Relaxed surfaces of Fe13Si2 (P-1)

Miller indices refer to the conventional cell with roughly a = 4.7 Å, b = 6.3 Å, c = 6.4 Å, alpha = 66.2°, beta = 82.9°, gamma = 82.4°. A slab's termination, or an adsorbate's site, needn't be the most stable one. Unless it was free, the lattice is the bulk crystal's, which may come from another functional.

A (032) slab (78 Fe and 12 Si atoms, net moment 201.9 μB), relaxed in r2SCAN:
90
Lattice="4.66 0 0 -0.6688 18.3208 0 0 0 24.3568" pbc="T T F"
Fe 0.341 4.304 7.031
Fe 3.363 0.596 7.132
Fe 2.93 3.026 7.116
Si -0.027 6.728 7.149
Fe 2.138 7.925 7.123
Fe 4.257 9.149 7.108
Fe 1.72 10.381 7.1
Si 0.966 15.326 7.067
Fe 3.112 16.5 7.128
Fe 0.559 17.736 7.122
Fe 0.792 1.869 7.166
Fe 2.493 5.452 7.166
Fe 3.833 11.602 7.169
Fe 1.262 12.867 7.176
Fe 3.465 14.04 7.175
Fe 2.035 1.219 9.131
Fe 4.16 2.436 9.142
Si 1.652 3.712 9.103
Fe 3.823 4.867 9.108
Fe 0.837 8.524 9.133
Fe 2.97 9.732 9.13
Fe 0.431 10.948 9.105
Fe 2.173 14.601 9.145
Fe -0.355 15.806 9.128
Fe 1.779 17.037 9.103
Fe 1.235 6.097 9.152
Fe 3.353 7.297 9.154
Fe 2.504 12.172 9.17
Fe 3.91 18.313 9.172
Si 0.002 13.341 9.27
Fe 2.474 5.408 11.121
Si 1.722 10.398 11.12
Fe 0.483 17.628 11.137
Fe 3.221 0.537 11.182
Si 0.716 1.694 11.198
Fe 2.883 2.973 11.151
Fe 0.353 4.182 11.151
Fe -0.053 6.695 11.186
Fe 2.066 7.919 11.171
Fe 4.204 9.125 11.169
Fe 3.875 11.567 11.16
Fe 1.287 12.785 11.225
Fe 3.393 13.998 11.21
Fe 0.874 15.212 11.177
Fe 3.016 16.43 11.161
Fe 3.741 4.801 13.147
Fe 1.187 6.014 13.132
Fe 1.99 1.171 13.22
Fe 4.118 2.369 13.196
Fe 1.599 3.587 13.18
Fe 3.259 7.232 13.197
Si 0.752 8.401 13.237
Fe 2.93 9.674 13.187
Fe 0.407 10.88 13.186
Fe 2.526 12.104 13.171
Fe 0 13.39 13.236
Fe 2.12 14.617 13.206
Fe -0.41 15.826 13.206
Si 1.758 17.105 13.159
Fe 3.913 18.262 13.174
Si 2.472 5.458 15.087
Fe 3.223 0.486 15.185
Fe 2.829 2.993 15.229
Fe 0.301 4.198 15.212
Fe -0.031 6.626 15.187
Fe 4.163 9.067 15.227
Fe 1.637 10.275 15.223
Fe 3.781 11.502 15.203
Fe 1.238 12.702 15.205
Fe 3.311 13.931 15.249
Fe 2.974 16.362 15.215
Fe 0.439 17.58 15.226
Fe 0.695 1.762 15.254
Fe 2.042 7.851 15.252
Si 0.821 15.087 15.254
Fe 1.915 1.063 17.234
Fe 4.022 2.299 17.229
Fe 3.669 4.759 17.182
Fe 1.212 5.932 17.18
Fe 3.301 7.197 17.188
Fe 2.876 9.65 17.249
Fe 0.336 10.874 17.234
Si 2.501 12.07 17.208
Fe -0.019 13.347 17.191
Fe -0.456 15.773 17.241
Fe 1.682 16.93 17.191
Fe 3.771 18.203 17.225
Si 1.508 3.473 17.29
Fe 0.753 8.418 17.257
Fe 2.132 14.495 17.326

A (1-21) slab (78 Fe and 12 Si atoms, net moment 201.9 μB), relaxed in r2SCAN:
90
Lattice="7.4681 0 0 3.1761 11.5063 0 0 0 24.2853" pbc="T T F"
Fe 6.221 6.514 7.05
Fe 6.089 0.431 7.132
Fe 3.275 1.122 7.095
Fe 0.541 1.91 7.117
Fe 5.228 2.691 7.097
Fe 2.456 3.469 7.113
Fe 4.322 5.02 7.068
Fe 3.521 7.378 7.075
Fe 7.404 10.391 7.142
Fe 4.526 11.035 7.096
Fe 7.113 4.277 7.174
Fe 8.139 7.998 7.162
Si 5.578 8.812 7.193
Si 9.931 9.63 7.18
Fe 1.63 5.768 7.316
Fe 7.469 0.016 9.128
Fe 1.921 1.538 9.088
Fe 6.625 2.321 9.141
Fe 3.825 3.061 9.064
Fe 1.066 3.86 9.118
Fe 5.67 4.595 9.124
Si 7.513 6.164 9.139
Fe 4.947 6.958 9.088
Fe 9.58 7.676 9.091
Fe 4.027 9.22 9.105
Fe 5.955 10.728 9.086
Fe 4.696 0.814 9.157
Si 3.11 5.368 9.211
Fe 6.823 8.464 9.184
Fe 8.702 10.004 9.187
Si 0.647 1.944 11.137
Si 5.118 2.719 11.098
Fe 2.512 3.516 11.103
Fe 7.133 4.244 11.098
Fe 9.046 5.785 11.094
Fe 3.513 7.294 11.102
Fe 8.208 8.085 11.149
Fe 2.663 9.62 11.136
Fe 4.573 11.134 11.107
Fe 6.102 0.43 11.161
Fe 3.254 1.152 11.157
Fe 4.378 5.035 11.184
Fe 6.272 6.557 11.165
Fe 5.432 8.88 11.196
Fe 7.357 10.393 11.191
Fe 0.078 0.082 13.128
Fe 4.699 0.804 13.124
Fe 6.619 2.347 13.094
Fe 3.845 3.12 13.149
Fe 1.076 3.86 13.09
Fe 5.769 4.655 13.136
Fe 7.704 6.183 13.12
Fe 2.13 7.705 13.101
Si 5.861 10.796 13.149
Fe 1.935 1.606 13.179
Fe 2.995 5.446 13.183
Fe 4.93 6.955 13.191
Fe 6.843 8.496 13.188
Fe 3.996 9.224 13.182
Si 8.858 10.021 13.187
Fe 6.104 0.419 15.128
Fe 5.274 2.736 15.098
Fe 7.153 4.276 15.102
Si 6.463 6.576 15.146
Si 3.398 7.372 15.074
Fe 7.351 10.419 15.144
Fe 3.331 1.218 15.157
Fe 8.021 2.012 15.199
Fe 2.481 3.52 15.18
Fe 4.396 5.064 15.194
Fe 9.029 5.782 15.197
Fe 8.306 8.145 15.161
Fe 5.442 8.88 15.168
Fe 2.684 9.679 15.222
Fe 4.587 11.203 15.197
Fe 4.878 6.972 16.969
Fe 6.573 2.349 17.143
Si 4.045 3.11 17.105
Si 8.399 3.928 17.092
Fe 5.837 4.742 17.124
Fe 6.863 8.463 17.112
Fe 0.057 0.112 17.19
Fe 4.711 0.802 17.153
Fe 1.982 1.705 17.189
Fe 2.987 5.362 17.21
Fe 7.755 6.226 17.236
Fe 2.186 7.72 17.217
Fe 4.052 9.271 17.172
Fe 8.748 10.049 17.189
Fe 5.967 10.83 17.168

A (221) slab (78 Fe and 12 Si atoms, net moment 202.8 μB), relaxed in r2SCAN:
90
Lattice="7.4211 0 0 -1.5229 11.7134 0 0 0 24.1812" pbc="T T F"
Fe 1.701 2.433 7.045
Fe 4.922 0 7.142
Fe 2.426 0.114 7.106
Fe 4.142 2.402 7.085
Fe 5.724 4.689 7.082
Fe 3.272 4.801 7.118
Fe 0.055 7.02 7.065
Fe 4.986 7.017 7.106
Fe -0.88 9.344 7.119
Fe 4.069 9.341 7.055
Fe 1.585 9.435 7.106
Fe 6.638 2.372 7.161
Si 0.749 4.656 7.22
Si 2.538 7.189 7.225
Fe 7.386 0.022 7.306
Fe -0.015 10.62 9.047
Fe 3.265 1.224 9.071
Fe 5.771 1.199 9.08
Fe 2.391 3.543 9.052
Fe -0.08 3.564 9.146
Fe 4.879 3.576 9.112
Fe 4.108 5.916 9.114
Fe 6.597 5.89 9.069
Fe 0.862 8.213 9.062
Fe 5.808 8.213 9.068
Fe 2.479 10.587 9.067
Si 0.854 1.358 9.173
Fe 1.668 5.89 9.152
Fe 3.359 8.287 9.176
Si 4.895 10.464 9.159
Fe -0.873 9.406 11.037
Fe 7.349 0.046 11.097
Fe 2.369 0.08 11.073
Fe 4.861 0.056 11.076
Fe 4.091 2.386 11.063
Fe 6.568 2.386 11.086
Si 3.213 4.659 11.081
Fe 0.768 4.755 11.107
Fe 5.7 4.783 11.088
Fe -0.016 7.08 11.085
Fe 2.483 7.066 11.119
Si 4.968 7.184 11.131
Fe 1.605 9.453 11.094
Fe 1.639 2.436 11.156
Fe 4.091 9.445 11.15
Fe 4.807 3.567 13.025
Fe 0.832 8.271 13.031
Fe 0.745 1.22 13.093
Fe 5.678 1.247 13.074
Si 3.233 1.344 13.1
Fe -0.122 3.617 13.095
Fe 2.354 3.616 13.118
Fe 1.585 5.946 13.106
Fe 4.077 5.923 13.108
Fe 6.518 5.957 13.084
Fe 3.317 8.263 13.087
Fe 5.796 8.31 13.145
Si -0.045 10.532 13.05
Fe 2.44 10.65 13.062
Fe 4.938 10.636 13.096
Fe 4.778 0.113 15.03
Fe 6.525 2.438 15.036
Si 5.592 4.645 15.008
Si 0.028 7.252 15.022
Fe 1.564 9.429 15.005
Fe 2.338 0.086 15.067
Fe 7.269 0.113 15.112
Fe 1.567 2.427 15.069
Fe 4.055 2.46 15.129
Fe 0.674 4.804 15.101
Fe 3.18 4.779 15.111
Fe 2.444 7.129 15.114
Fe 4.938 7.096 15.134
Fe -0.885 9.503 15.113
Fe 4.061 9.503 15.119
Fe 6.481 5.981 16.875
Si 5.697 1.346 16.961
Fe -0.192 3.631 17.02
Fe 1.524 6.003 17.039
Si 2.384 10.527 16.957
Fe 3.173 1.201 17.063
Fe 0.722 1.314 17.1
Fe 2.304 3.601 17.097
Fe 4.745 3.57 17.137
Fe 4.019 5.889 17.076
Fe 3.337 8.281 17.075
Fe 0.854 8.375 17.126
Fe 5.803 8.372 17.062
Fe -0.063 10.699 17.076
Fe 4.867 10.696 17.116

A (113) slab (78 Fe and 12 Si atoms, net moment 203.2 μB), relaxed in r2SCAN:
90
Lattice="7.4211 0 0 1.5933 11.5837 0 0 0 24.3282" pbc="T T F"
Si 4.946 10.454 7.043
Fe 1.742 1.303 7.096
Fe 2.594 3.608 7.134
Fe 5.034 3.554 7.123
Fe 3.466 5.87 7.076
Fe 5.945 5.89 7.136
Fe 1.604 8.3 7.082
Fe 6.548 8.313 7.145
Fe 4.204 1.201 7.232
Fe 6.664 1.332 7.177
Si 7.531 3.649 7.158
Fe 1.014 5.943 7.16
Fe 4.053 8.213 7.189
Fe 2.496 10.564 7.151
Fe 7.427 10.637 7.176
Si 2.534 7.049 9.044
Fe 0.129 0.175 9.133
Fe 2.622 0.167 9.111
Fe 0.977 2.459 9.119
Fe 1.729 4.752 9.144
Fe 4.207 4.823 9.132
Fe 6.688 4.821 9.134
Fe 5.003 7.135 9.135
Fe 7.514 7.127 9.103
Fe 3.35 9.428 9.134
Fe 8.293 9.458 9.13
Fe 3.446 2.47 9.162
Fe 5.925 2.527 9.161
Fe 5.81 9.445 9.172
Si 5.115 0.207 9.293
Si 7.522 3.606 11.07
Fe 0.974 5.991 11.132
Fe 3.422 6.02 11.145
Fe 5.908 5.995 11.135
Fe 1.787 8.309 11.109
Fe 6.73 8.309 11.146
Fe 6.693 1.313 11.184
Fe 1.751 1.407 11.172
Fe 4.226 1.405 11.192
Fe 2.587 3.711 11.2
Fe 5.077 3.687 11.168
Si 4.28 8.384 11.195
Fe 2.605 10.623 11.15
Fe 7.558 10.602 11.184
Fe 5.089 10.696 11.16
Si 5.09 0.192 13.133
Fe 6.784 4.864 13.128
Fe 5.144 7.171 13.136
Fe 2.677 7.263 13.144
Fe 3.406 9.557 13.145
Fe 0.162 0.267 13.219
Fe 2.641 0.266 13.182
Fe 0.976 2.585 13.196
Fe 3.462 2.581 13.193
Fe 5.948 2.556 13.183
Fe 4.294 4.889 13.16
Fe 7.619 7.169 13.156
Fe 5.875 9.463 13.168
Fe 8.359 9.537 13.178
Si 1.848 4.97 13.258
Si 4.256 8.369 15.035
Fe 1.857 1.449 15.225
Fe 4.368 1.44 15.193
Fe 2.683 3.755 15.194
Fe 5.163 3.753 15.196
Fe 7.641 3.824 15.184
Fe 3.446 6.048 15.167
Fe 0.972 6.117 15.209
Fe 5.924 6.106 15.167
Fe 1.82 8.401 15.195
Fe 6.749 8.409 15.217
Fe 2.671 10.702 15.198
Fe 5.154 10.714 15.156
Fe 7.614 10.732 15.194
Si 6.837 1.527 15.284
Fe 5.318 0.362 17.139
Fe 5.167 7.375 17.096
Fe 0.346 0.276 17.247
Fe 2.822 0.263 17.183
Fe 0.936 2.633 17.168
Fe 3.425 2.686 17.192
Si 1.84 4.927 17.171
Fe 4.336 5.022 17.205
Fe 6.776 4.968 17.195
Fe 2.707 7.244 17.151
Fe 7.629 7.273 17.232
Fe 3.537 9.523 17.152
Fe 8.467 9.595 17.177
Fe 5.905 2.706 17.252
Si 6.018 9.705 17.285

A (-211) slab (78 Fe and 12 Si atoms, net moment 201.9 μB), relaxed in r2SCAN:
90
Lattice="7.0049 0 0 -0.015 12.2807 0 0 0 24.3288" pbc="T T F"
Fe 3.551 0.105 7.065
Fe 5.888 1.726 7.145
Fe 5.864 4.161 7.129
Fe 3.566 5.031 7.1
Si 5.882 6.558 7.062
Fe 1.092 8.155 7.118
Fe 1.09 10.646 7.107
Fe 5.821 11.501 7.128
Fe 1.214 0.801 7.204
Fe 3.508 2.55 7.18
Si 1.117 3.248 7.176
Fe 1.188 5.712 7.176
Fe 3.522 7.483 7.193
Fe 5.746 9.014 7.25
Fe 3.443 9.927 7.227
Fe 4.625 0.895 9.118
Fe 2.311 1.724 9.135
Fe 4.662 3.382 9.113
Fe 2.335 4.207 9.116
Fe 6.99 5.022 9.096
Fe 6.927 7.472 9.145
Fe 2.255 9.081 9.12
Fe 4.659 10.75 9.145
Si 2.337 11.514 9.088
Fe 0.007 0.08 9.153
Fe 6.979 2.539 9.209
Fe 4.655 5.835 9.152
Fe 2.336 6.666 9.156
Fe 6.978 9.922 9.156
Si 4.557 8.304 9.326
Fe 3.43 0.152 11.132
Fe 5.767 1.766 11.135
Fe 3.465 2.609 11.144
Fe 1.168 3.449 11.137
Si 5.849 4.202 11.085
Fe 3.454 9.978 11.095
Si 1.07 0.999 11.215
Fe 3.488 5.057 11.177
Fe 1.081 5.86 11.152
Fe 5.764 6.7 11.168
Fe 1.1 8.329 11.163
Fe 5.797 9.166 11.204
Fe 1.127 10.789 11.173
Fe 5.815 11.626 11.175
Fe 3.419 7.496 11.262
Fe 4.589 1.008 13.124
Fe 6.967 2.677 13.067
Si 2.311 9.174 13.114
Fe 6.932 0.195 13.234
Fe 2.281 1.845 13.166
Fe 4.622 3.473 13.161
Fe 2.3 4.313 13.177
Fe 6.898 5.116 13.152
Si 4.537 5.971 13.244
Fe 2.213 6.724 13.192
Fe 6.921 7.564 13.185
Fe 4.619 8.408 13.193
Fe 6.956 10.021 13.197
Fe 4.556 10.828 13.154
Fe 2.239 11.665 13.156
Si 5.829 1.869 15.002
Fe 3.407 7.635 15.12
Fe 3.408 0.251 15.172
Fe 1.126 1.093 15.208
Fe 3.459 2.702 15.184
Fe 1.045 3.507 15.172
Fe 5.731 4.338 15.176
Fe 3.396 5.151 15.233
Fe 1.046 5.966 15.213
Fe 5.724 6.792 15.216
Fe 1.07 8.449 15.194
Fe 5.761 9.278 15.211
Fe 3.374 10.093 15.175
Si 1.029 10.941 15.24
Fe 5.712 11.704 15.184
Fe 6.943 0.246 17.102
Fe 4.641 1.159 17.079
Fe 6.864 2.69 17.136
Fe 6.878 7.624 17.149
Fe 2.167 9.372 17.125
Fe 2.289 2.018 17.211
Fe 2.193 4.462 17.153
Fe 6.82 5.142 17.229
Fe 4.522 6.013 17.199
Si 2.264 6.925 17.152
Fe 4.498 8.447 17.183
Fe 4.551 10.953 17.2
Fe 2.276 11.808 17.222
Si 4.504 3.615 17.266
Fe 6.835 10.068 17.264

A (11-2) slab (78 Fe and 12 Si atoms, net moment 202.2 μB), relaxed in r2SCAN:
90
Lattice="7.4211 0 0 -3.1162 11.5014 0 0 0 24.4457" pbc="T T F"
Fe 6.565 1.12 7.141
Si 0.99 5.744 7.081
Fe 3.45 5.754 7.143
Fe -0.578 7.916 7.07
Fe 2.595 10.308 7.143
Fe -2.365 10.399 7.108
Fe 4.098 1.101 7.155
Si 1.63 1.187 7.247
Fe 4.972 3.389 7.163
Fe 2.499 3.474 7.17
Fe -1.509 5.637 7.247
Fe 1.902 7.995 7.157
Fe 4.363 8.049 7.237
Fe 0.117 10.296 7.213
Fe 0.024 3.458 7.251
Fe 0.972 9.139 9.14
Si -1.467 9.177 9.061
Fe -3.088 11.428 9.13
Fe 3.273 2.249 9.157
Fe 5.763 2.243 9.153
Fe 4.176 4.543 9.16
Fe 1.67 4.559 9.182
Fe 2.59 6.842 9.18
Fe 5.088 6.838 9.195
Fe 0.098 6.857 9.162
Fe 3.475 9.134 9.199
Fe -0.636 11.46 9.193
Fe 1.843 11.454 9.198
Fe 0.788 2.278 9.251
Si -0.801 4.541 9.369
Si 6.627 1.093 11.124
Fe 1.656 1.065 11.218
Fe 4.142 1.063 11.229
Fe 5.03 3.346 11.172
Fe 2.546 3.375 11.244
Fe 0.853 5.66 11.198
Fe 3.338 5.654 11.18
Fe -0.746 7.995 11.171
Fe 1.745 7.973 11.188
Fe -2.349 10.276 11.18
Fe 0.141 10.273 11.192
Fe 2.626 10.272 11.215
Fe 0.066 3.371 11.271
Fe 5.788 5.709 11.278
Si 4.188 7.943 11.286
Fe 5.771 2.196 13.231
Si 4.208 4.524 13.16
Fe 0.122 6.808 13.248
Fe 2.609 6.759 13.167
Fe -1.571 9.093 13.202
Fe 0.909 9.097 13.175
Fe -0.68 11.403 13.227
Fe 4.255 11.405 13.217
Fe 0.835 2.195 13.254
Fe 3.325 2.192 13.266
Fe -0.77 4.495 13.258
Fe 1.722 4.472 13.275
Fe 5.059 6.813 13.266
Fe 3.367 9.122 13.273
Si 1.77 11.375 13.322
Si 1.777 7.926 15.077
Fe 6.554 1.014 15.248
Fe 4.922 3.334 15.247
Fe 0.188 10.19 15.195
Fe 1.611 1.007 15.253
Fe 4.064 1.039 15.316
Fe 0.003 3.329 15.306
Fe 0.878 5.611 15.284
Fe 3.309 5.63 15.25
Fe 5.806 5.626 15.265
Fe -0.694 7.909 15.263
Fe 4.22 7.925 15.285
Fe -2.297 10.219 15.289
Fe 2.634 10.225 15.293
Si 2.442 3.291 15.385
Fe 0.858 2.171 17.233
Fe 4.033 4.419 17.209
Fe 2.484 6.831 17.199
Fe 0.951 9.009 17.194
Si -0.655 11.28 17.198
Fe 3.34 2.069 17.338
Fe 5.802 2.16 17.303
Fe -0.926 4.473 17.288
Fe 4.947 6.714 17.303
Fe -1.523 8.994 17.275
Fe 3.425 9.079 17.283
Fe 1.831 11.347 17.304
Fe 4.299 11.367 17.291
Fe 1.554 4.551 17.376
Si -0.014 6.724 17.364

A (010) slab (26 Fe and 4 Si atoms, net moment 67.9 μB), relaxed in r2SCAN:
30
Lattice="4.66 0 0 -0.7538 6.365 0 0 0 25.4429" pbc="T T F"
Si 3.819 3.743 7.322
Fe 2.907 1.166 7.525
Fe 1.374 4.699 7.843
Fe 0.442 1.971 8.253
Fe 3.487 5.735 8.552
Fe 2.537 2.919 9.076
Fe 1.709 0.229 9.387
Fe 0.044 3.911 9.809
Fe 3.818 1.17 10.243
Fe 2.184 4.831 10.569
Fe 1.259 2.135 11.007
Fe -0.357 5.766 11.325
Fe 3.405 3.071 11.768
Fe 2.465 0.32 12.144
Si 0.928 4.085 12.538
Si -0.047 1.2 12.905
Fe 3.077 4.965 13.298
Fe 2.136 2.214 13.675
Fe 0.484 5.884 14.118
Fe 4.282 3.15 14.436
Fe 3.357 0.454 14.874
Fe 1.723 4.115 15.2
Fe 0.837 1.374 15.634
Fe 3.832 5.056 16.056
Fe 3.004 2.366 16.367
Fe 1.3 5.915 16.891
Fe 0.439 3.314 17.19
Fe 4.167 0.586 17.6
Fe 2.635 4.119 17.918
Si 1.722 1.542 18.121

A (100) slab (78 Fe and 12 Si atoms, net moment 203.5 μB), relaxed in r2SCAN:
90
Lattice="7.0049 0 0 -0.0432 10.7076 0 0 0 27.9723" pbc="T T F"
Fe 6.711 0.16 7.152
Fe 5.654 4.675 7.431
Fe 2.111 10 7.367
Si 1.006 3.864 7.844
Si 4.562 9.28 7.814
Fe 3.437 3.265 8.012
Fe 6.949 8.548 7.991
Fe 5.849 2.407 8.297
Fe 2.344 7.769 8.305
Fe 1.204 1.56 8.546
Fe 4.715 6.911 8.557
Fe 3.579 0.816 8.752
Fe 0.07 6.147 8.782
Fe 2.397 5.436 9.108
Fe 5.843 0.096 9.275
Fe 4.66 4.666 9.534
Fe 1.113 10.016 9.504
Fe 6.961 3.919 9.942
Fe 3.433 9.286 9.911
Fe 2.297 3.128 10.121
Fe 5.766 8.462 10.139
Fe 4.6 2.34 10.44
Fe 1.089 7.696 10.426
Fe 3.501 6.973 10.747
Fe 0.024 1.629 10.783
Si 2.379 0.781 11.001
Si 5.871 6.137 11.031
Fe 1.177 5.475 11.35
Fe 4.672 0.115 11.395
Fe 3.448 4.687 11.677
Fe 6.935 10.041 11.678
Fe 5.748 3.903 12.003
Fe 2.23 9.261 11.992
Si 1.061 3.243 12.352
Si 4.532 8.583 12.369
Fe 3.414 2.403 12.583
Fe 6.905 7.764 12.584
Fe 5.832 1.672 12.916
Fe 2.313 7.029 12.912
Fe 1.145 0.891 13.215
Fe 4.623 6.242 13.219
Fe 6.961 5.47 13.442
Fe 3.472 0.111 13.463
Fe 2.283 4.734 13.84
Fe 5.77 10.084 13.839
Fe 4.588 3.953 14.133
Fe 1.07 9.304 14.133
Fe 6.929 3.218 14.51
Fe 3.397 8.568 14.53
Fe 2.251 2.438 14.758
Fe 5.734 7.795 14.753
Fe 4.569 1.658 15.057
Fe 1.04 7.008 15.061
Fe 6.987 0.926 15.389
Fe 3.453 6.273 15.388
Si 2.335 0.087 15.62
Si 5.826 5.454 15.603
Fe 1.123 4.776 15.98
Fe 4.61 10.135 15.97
Fe 3.423 3.997 16.294
Fe 6.91 9.35 16.295
Fe 5.729 3.215 16.577
Fe 2.176 8.562 16.622
Si 4.487 7.9 16.941
Si 1.018 2.548 16.971
Fe 3.372 1.701 17.19
Fe 6.857 7.065 17.225
Fe 5.801 0.99 17.532
Fe 2.263 6.341 17.546
Fe 4.592 5.575 17.834
Fe 1.099 0.202 17.852
Fe 3.397 10.118 18.03
Fe 6.924 4.752 18.062
Fe 5.697 9.372 18.438
Fe 2.239 4.021 18.468
Fe 4.558 3.234 18.697
Fe 0.956 8.601 18.864
Fe 6.822 2.514 19.22
Fe 3.282 7.891 19.19
Fe 2.192 1.769 19.426
Fe 5.642 7.126 19.415
Fe 4.552 0.922 19.675
Fe 1.009 6.269 19.667
Fe 6.964 0.065 19.96
Fe 3.409 5.49 19.981
Si 2.346 10.174 20.128
Si 5.795 4.758 20.159
Fe 4.704 9.362 20.541
Fe 1.242 4.037 20.606
Fe 3.69 3.17 20.82

A (011) slab (26 Fe and 4 Si atoms, net moment 68.3 μB), relaxed in r2SCAN:
30
Lattice="4.66 0 0 0.0425 7.0048 0 0 0 24.4329" pbc="T T F"
Fe 2.549 1.159 7.186
Fe 0.35 7 7.533
Fe 2.855 5.831 7.842
Si 0.687 4.651 8.204
Fe 3.216 3.424 8.504
Fe 1.062 2.303 8.738
Fe 3.657 1.13 9.236
Fe 1.569 6.987 9.584
Fe 4.096 5.801 9.962
Fe 1.984 4.645 10.279
Fe 4.566 3.457 10.594
Si 2.392 2.343 10.904
Fe 0.261 1.133 11.351
Fe 2.834 6.983 11.692
Fe 0.709 5.813 12.064
Fe 3.229 4.562 12.369
Fe 1.105 3.393 12.741
Fe 3.635 2.238 13.082
Si 1.504 1.028 13.529
Fe 4.032 6.918 13.839
Fe 1.955 5.731 14.154
Fe 4.503 4.574 14.47
Fe 2.37 3.389 14.849
Fe 0.239 2.241 15.196
Fe 2.835 1.068 15.695
Fe 0.723 6.952 15.928
Si 3.252 5.724 16.228
Fe 1.084 4.545 16.591
Fe 3.589 3.376 16.9
Fe 1.347 2.212 17.247

A (001) slab (26 Fe and 4 Si atoms, net moment 68.6 μB), relaxed in r2SCAN with the first 12 atoms held:
30
Lattice="4.66 0 0 0.7963 6.336 0 0 0 24.7274" pbc="T T F"
Si 1.635 4.931 10.525
Fe 4.183 0.707 10.644
Fe 2.891 2.831 10.618
Fe 2.046 0.367 11.801
Fe 0.754 2.493 11.785
Fe 4.122 4.619 11.77
Fe 1.985 4.28 12.926
Si 4.533 0.055 13.046
Fe 3.277 2.155 12.953
Fe 1.153 1.841 14.113
Fe 4.524 3.956 14.109
Fe 3.172 6.04 14.15
Fe 1.282 1.659 7.144
Fe 3.438 5.919 7.105
Si 4.629 3.79 7.3
Fe 3.753 1.512 8.227
Fe 2.407 3.587 8.228
Fe 1.168 5.723 8.162
Fe 3.797 5.28 9.422
Fe 1.646 1.027 9.454
Fe 5.025 3.147 9.505
Fe 3.714 1.454 15.283
Fe 2.395 3.557 15.286
Fe 1.102 5.675 15.322
Si 1.589 1.066 16.461
Fe 4.96 3.194 16.541
Fe 3.659 5.292 16.513
Fe 2.705 3.005 17.542
Fe 3.969 0.892 17.573
Fe 1.47 5.154 17.569

A (101) slab (78 Fe and 12 Si atoms, net moment 204.9 μB), relaxed in r2SCAN:
90
Lattice="6.3859 0 0 -2.4128 14.398 0 0 0 25.4241" pbc="T T F"
Fe 6.247 0.209 7.12
Si 3.851 1.319 7.496
Si -0.639 8.6 7.503
Fe 3.396 9.868 7.63
Fe 1.413 2.551 7.65
Fe 5.1 3.781 7.865
Fe 0.674 10.96 7.878
Fe 2.567 5.152 8.125
Fe -1.85 12.381 8.08
Fe 0.028 6.363 8.292
Fe 1.99 13.495 8.306
Fe 1.91 0.318 8.496
Fe 3.846 7.547 8.519
Fe 1.401 8.801 8.708
Fe 5.788 1.685 8.818
Fe 3.207 2.949 9.082
Fe -1.229 10.173 9.105
Fe 0.63 4.178 9.285
Fe 2.58 11.335 9.311
Fe 4.525 5.407 9.553
Fe 0.098 12.571 9.584
Fe 1.958 6.685 9.795
Fe 3.943 13.898 9.818
Fe -0.584 7.981 10.036
Fe 3.818 0.772 10.058
Fe 3.203 9.196 10.334
Fe 1.251 2.016 10.357
Si 5.115 3.166 10.592
Si 0.693 10.32 10.574
Fe 2.563 4.527 10.832
Fe -1.874 11.73 10.842
Si 0.056 5.846 11.089
Si 2.028 13.028 11.09
Fe 3.904 7.027 11.315
Fe -0.498 14.226 11.32
Fe 5.721 1.051 11.624
Fe 1.31 8.234 11.614
Fe 3.179 2.356 11.84
Fe -1.248 9.549 11.834
Fe 0.636 3.634 12.103
Fe 2.591 10.807 12.101
Fe 4.497 4.869 12.304
Fe 0.08 12.054 12.302
Fe 1.968 6.134 12.575
Fe 3.944 13.334 12.582
Fe 3.759 0.197 12.842
Fe -0.651 7.397 12.849
Fe 1.237 1.476 13.122
Fe 3.206 8.661 13.12
Fe 5.112 2.724 13.323
Fe 0.681 9.897 13.321
Fe 2.565 3.982 13.59
Fe -1.862 11.174 13.585
Fe 0.007 5.296 13.81
Fe 1.982 12.479 13.8
Fe 3.798 6.504 14.109
Fe -0.598 13.703 14.104
Si 5.674 0.503 14.334
Si 1.26 7.684 14.335
Fe 3.191 1.801 14.582
Fe -1.246 9.003 14.592
Si 0.624 3.211 14.85
Si 2.588 10.365 14.832
Fe 4.499 4.335 15.09
Fe 0.066 11.515 15.067
Fe 1.901 5.55 15.388
Fe 3.885 12.759 15.366
Fe -0.641 6.845 15.629
Fe 1.347 14.031 15.606
Fe 1.219 0.959 15.84
Fe 3.178 8.123 15.871
Fe 5.123 2.196 16.113
Fe 0.687 9.352 16.139
Fe 2.546 3.357 16.319
Fe 4.496 10.581 16.342
Fe 1.914 11.846 16.606
Fe -0.085 4.729 16.716
Fe 3.857 5.983 16.905
Fe -0.593 13.213 16.928
Fe 5.713 0.035 17.118
Fe 1.289 7.168 17.132
Fe 3.167 1.149 17.344
Fe -1.25 8.378 17.299
Fe 0.643 2.571 17.546
Fe 2.602 9.749 17.559
Fe 4.307 3.663 17.795
Fe -0.097 10.98 17.774
Si 1.956 4.931 17.921
Si 3.851 12.212 17.928
Fe 1.456 13.322 18.305
